Relaxed structures from a DFT study of C on P's site at the intrinsic stacking fault on (111) in AlP (F-43m)

They can include metastable forms, forms that only their symmetry keeps from distorting, and reference structures, such as a clean host or a free molecule. Many lattices were held, and may come from another functional. Learned potentials proposed many of the starting structures, and made any amorphous part.

A periodic cell with the fault and a point defect at one site (96 Al, 1 C and 95 P atoms, charge -1), relaxed in r2SCAN:
192
Lattice="11.6084 -6.7021 0 0 13.4042 0 0 0 25.2968" pbc="T T T"
P 9.679 -3.353 2.346
P 5.796 -3.346 2.345
P 0.031 0.019 2.275
P 3.837 0.019 2.275
P 7.731 0.005 2.345
P 1.935 3.314 2.276
P 5.799 3.349 2.346
P 9.681 3.356 2.345
P 0 6.694 2.345
P 3.869 6.694 2.345
P 7.746 6.708 2.345
P 1.934 10.061 2.346
Al 7.739 -4.46 3.126
Al 1.934 -1.094 3.121
Al 5.768 -1.095 3.089
Al 9.667 -1.12 3.126
Al 0.018 2.224 3.121
Al 3.851 2.224 3.122
Al 7.738 2.242 3.126
Al 1.934 5.544 3.089
Al 5.81 5.582 3.126
Al 9.709 5.607 3.089
Al 0.007 8.934 3.126
Al 3.862 8.934 3.126
P 7.737 -4.465 5.505
P 1.934 -1.115 5.503
P 5.792 -1.109 5.48
P 9.671 -1.116 5.505
P 0.001 2.234 5.503
P 3.868 2.234 5.503
P 7.74 2.237 5.505
P 1.935 5.572 5.48
P 5.807 5.586 5.505
P 9.686 5.593 5.48
P 0.001 8.934 5.505
P 3.868 8.934 5.505
Al 9.675 -5.584 6.288
Al 3.868 -2.232 6.287
Al 7.728 -2.227 6.282
Al 1.935 1.118 6.294
Al 5.802 1.118 6.288
Al 9.674 1.118 6.293
Al 0.001 4.467 6.288
Al 3.869 4.467 6.288
Al 7.75 4.475 6.282
Al 1.935 7.807 6.281
Al 5.804 7.82 6.293
Al 0.001 11.172 6.288
P 9.674 -5.585 8.666
P 3.87 -2.234 8.665
P 7.735 -2.231 8.661
P 1.935 1.117 8.67
P 5.804 1.117 8.666
P 9.674 1.117 8.67
P 0 4.469 8.665
P 3.869 4.469 8.666
P 7.743 4.471 8.661
P 1.935 7.815 8.661
P 5.804 7.82 8.67
P 0 11.171 8.666
Al 5.804 -3.35 9.466
Al 9.672 -3.349 9.46
Al 0 0 9.466
Al 3.87 0 9.465
Al 7.738 0 9.466
Al 1.935 3.352 9.465
Al 5.807 3.353 9.46
Al 9.674 3.352 9.466
Al 0.001 6.702 9.466
Al 3.869 6.702 9.466
Al 7.74 6.702 9.466
Al 1.935 10.051 9.46
P 9.674 -3.351 11.842
P 5.805 -3.349 11.847
P 0 0 11.846
P 3.87 0 11.847
P 7.739 -0.001 11.847
P 1.935 3.352 11.847
P 5.805 3.351 11.842
P 9.673 3.353 11.847
P 0.002 6.702 11.847
P 3.868 6.702 11.848
P 7.74 6.701 11.847
P 1.935 10.054 11.842
Al 9.675 -5.584 12.646
Al 3.869 -2.234 12.646
Al 7.742 -2.235 12.649
Al 1.935 1.117 12.646
Al 5.804 1.118 12.647
Al 9.674 1.117 12.644
Al 0 4.467 12.646
Al 3.87 4.468 12.647
Al 7.737 4.467 12.649
Al 1.935 7.822 12.649
Al 5.805 7.82 12.644
Al 0.001 11.171 12.646
P 9.676 -5.586 15.025
P 3.87 -2.232 15.026
P 7.746 -2.238 15.028
P 1.935 1.117 15.024
P 5.803 1.117 15.026
P 9.674 1.117 15.021
P 0.002 4.467 15.025
P 3.869 4.467 15.026
P 7.733 4.464 15.028
P 1.935 7.828 15.028
P 5.805 7.819 15.021
P 0.001 11.172 15.025
Al 5.806 -3.351 15.818
Al 9.682 -3.355 15.834
Al 0.003 0.001 15.826
Al 3.868 0.002 15.827
Al 7.74 -0.001 15.818
Al 1.935 3.349 15.827
Al 5.797 3.347 15.834
Al 9.673 3.352 15.818
Al 0.001 6.703 15.818
Al 3.869 6.703 15.818
Al 7.739 6.701 15.818
Al 1.935 10.062 15.834
P 5.807 -3.35 18.185
P 9.692 -3.361 18.207
P 0.003 0.002 18.194
P 3.867 0.002 18.195
P 7.74 -0.002 18.185
P 1.935 3.348 18.195
P 5.787 3.341 18.206
P 9.672 3.352 18.185
P 0.002 6.705 18.185
P 3.868 6.705 18.186
P 7.738 6.7 18.185
P 1.935 10.075 18.207
Al 7.743 -4.469 18.984
Al 1.935 -1.091 19.031
Al 5.803 -1.115 18.987
Al 9.677 -1.119 18.984
Al 0.022 2.222 19.031
Al 3.849 2.222 19.032
Al 7.736 2.233 18.984
Al 1.935 5.584 18.987
Al 5.802 5.583 18.984
Al 9.676 5.587 18.987
Al 0.001 8.94 18.984
Al 3.869 8.941 18.984
P 7.742 -4.469 21.348
P 5.796 -1.111 21.349
P 9.677 -1.118 21.348
P 7.736 2.233 21.348
P 1.935 5.575 21.349
P 5.801 5.583 21.348
P 9.683 5.591 21.349
P 0.001 8.941 21.348
P 3.869 8.941 21.348
P 1.935 -1.055 21.402
P 0.053 2.204 21.402
P 3.817 2.204 21.402
Al 9.691 -5.57 22.147
Al 11.605 -2.256 22.147
Al 7.732 -2.229 22.13
Al 5.787 1.132 22.147
Al 9.674 1.118 22.137
Al 3.873 4.446 22.147
Al 7.747 4.473 22.13
Al 1.935 7.812 22.13
Al 5.804 7.82 22.137
Al 0.021 11.179 22.147
Al 3.848 11.179 22.147
Al 1.935 1.118 22.491
P 9.753 -5.595 24.506
P 3.838 -2.159 24.507
P 7.733 -2.23 24.497
C 1.935 1.117 24.494
P 5.724 1.107 24.507
P 9.674 1.118 24.505
P 0.049 4.404 24.507
P 3.82 4.404 24.507
P 7.745 4.473 24.498
P 1.935 7.813 24.497
P 5.804 7.82 24.505
P 0.031 11.246 24.507
Al 0.296 0.172 25.159
Al 3.574 0.171 25.159
Al 1.934 3.01 25.159
Al 9.683 -3.356 25.26
Al 5.769 -3.319 25.268
Al 7.695 0.016 25.268
Al 5.795 3.346 25.26
Al 9.709 3.383 25.268
Al 0.009 6.656 25.268
Al 3.86 6.656 25.268
Al 7.783 6.718 25.268
Al 1.934 10.065 25.26
